Relaxed structures: Fm-3m ThSe(100) on P-3m1 PtS2(0001)

3 cells of ThSe(100) on 5 of PtS2(0001), with [001] along [1-100]; the film is strained by +3.9% and +0.0% in the plane and −0.5% along its normal. The learned potential PET-MAD placed the film on the substrate, for up to three pairs of terminations. DFT then relaxed up to 6 Å on each side of the interface, with the rest of the substrate held and the rest of the film rigid, and the same atoms of each slab alone.

The interface (25 Pt, 50 S, 12 Se and 12 Th atoms), relaxed in r2SCAN+rVV10:
99
Lattice="0 6.1594 0 -8.8903 -3.0797 0 0 0 48" pbc="T T F"
S -7.116 -2.06 6.684
S -5.338 1.02 6.684
S -1.782 1.02 6.684
S -3.56 4.1 6.684
S -0.004 4.1 6.684
Pt -7.116 -0.008 7.921
Pt -3.56 -0.008 7.921
Pt -5.338 3.072 7.921
Pt -1.782 3.072 7.921
Pt -0.004 6.152 7.921
S -5.338 -1.031 9.134
S -7.116 2.048 9.134
S -3.56 2.048 9.134
S -0.004 2.048 9.134
S -1.782 5.128 9.134
S -7.112 -2.053 11.767
S -5.334 1.027 11.767
S -1.778 1.027 11.767
S -3.556 4.106 11.767
S 0 4.106 11.767
Pt -7.112 0 12.992
Pt -3.556 0 12.992
Pt 0 0 12.992
Pt -5.334 3.08 12.992
Pt -1.778 3.08 12.992
S -5.334 -1.027 14.218
S -7.112 2.053 14.218
S -3.556 2.053 14.218
S 0 2.053 14.218
S -1.778 5.133 14.218
S -7.112 -2.053 16.861
S -5.334 1.027 16.861
S -1.778 1.027 16.861
S -3.556 4.106 16.861
S 0 4.106 16.861
Pt -7.112 0 18.086
Pt -3.556 0 18.086
Pt 0 0 18.086
Pt -5.334 3.08 18.086
Pt -1.778 3.08 18.086
S -5.334 -1.027 19.311
S -7.112 2.053 19.311
S -3.556 2.053 19.311
S 0 2.053 19.311
S -1.778 5.133 19.311
S -7.112 -2.053 21.954
S -5.334 1.027 21.954
S -1.778 1.027 21.954
S -3.556 4.106 21.954
S 0 4.106 21.954
Pt -7.112 0 23.179
Pt -3.556 0 23.179
Pt 0 0 23.179
Pt -5.334 3.08 23.179
Pt -1.778 3.08 23.179
S -5.334 -1.027 24.405
S -7.112 2.053 24.405
S -3.556 2.053 24.405
S 0 2.053 24.405
S -1.778 5.133 24.405
S -0.499 3.899 27.296
S -7.124 -1.654 27.404
S -4.872 0.809 27.377
Pt -7.126 0.6 27.517
S -1.802 0.9 27.683
Pt -8.7 2.925 27.682
Pt -5.555 2.928 27.706
S -3.575 3.98 27.691
Pt -3.554 -0.208 29.035
Pt -1.783 2.896 28.993
S -8.683 -0.857 30.288
S -5.276 -1.222 30.476
S -2.076 4.756 30.477
S -3.191 1.714 30.556
S -7.67 2.259 30.621
Th -0.764 0.455 31.926
Th -6.911 0.302 32.028
Th -3.86 3.638 32.38
Se -3.934 0.445 33.393
Se -0.907 3.487 33.385
Se -6.789 3.656 33.43
Se -3.873 3.565 36.094
Se -6.848 0.494 36.2
Se -0.911 0.464 36.187
Th -3.877 0.497 36.277
Th -6.828 3.583 36.291
Th -0.924 3.552 36.277
Se -3.884 0.221 39.097
Se -6.847 3.301 39.097
Se -0.92 3.301 39.097
Th -6.844 0.211 39.382
Th -0.917 0.212 39.382
Th -3.881 3.291 39.382
Th -3.843 -0.046 41.907
Th -6.807 3.034 41.907
Th -0.88 3.034 41.907
Se -6.809 -0.047 42.455
Se -0.882 -0.047 42.455
Se -3.845 3.032 42.455

The strained slab of Fm-3m ThSe(100) alone (12 Se and 12 Th atoms), relaxed in r2SCAN+rVV10:
24
Lattice="0 6.1594 0 -8.8903 -3.0797 0 0 0 23.04" pbc="T T F"
Se -3.981 0.149 6.813
Se -6.933 3.153 6.794
Se -1.017 3.161 6.789
Th -6.949 0.057 7.367
Th -1.01 0.067 7.367
Th -3.974 3.252 7.359
Th -3.985 -0.007 9.9
Th -1.02 3.245 9.886
Th -6.943 3.266 9.892
Se -6.943 0.196 10.231
Se -1.025 0.174 10.231
Se -3.982 3.075 10.219
Se -3.99 0.084 12.894
Se -6.954 3.164 12.894
Se -1.027 3.164 12.894
Th -6.951 0.074 13.179
Th -1.024 0.074 13.179
Th -3.987 3.154 13.179
Th -3.95 -0.184 15.704
Th -6.913 2.896 15.704
Th -0.986 2.896 15.704
Se -6.915 -0.185 16.252
Se -0.989 -0.185 16.252
Se -3.952 2.895 16.252
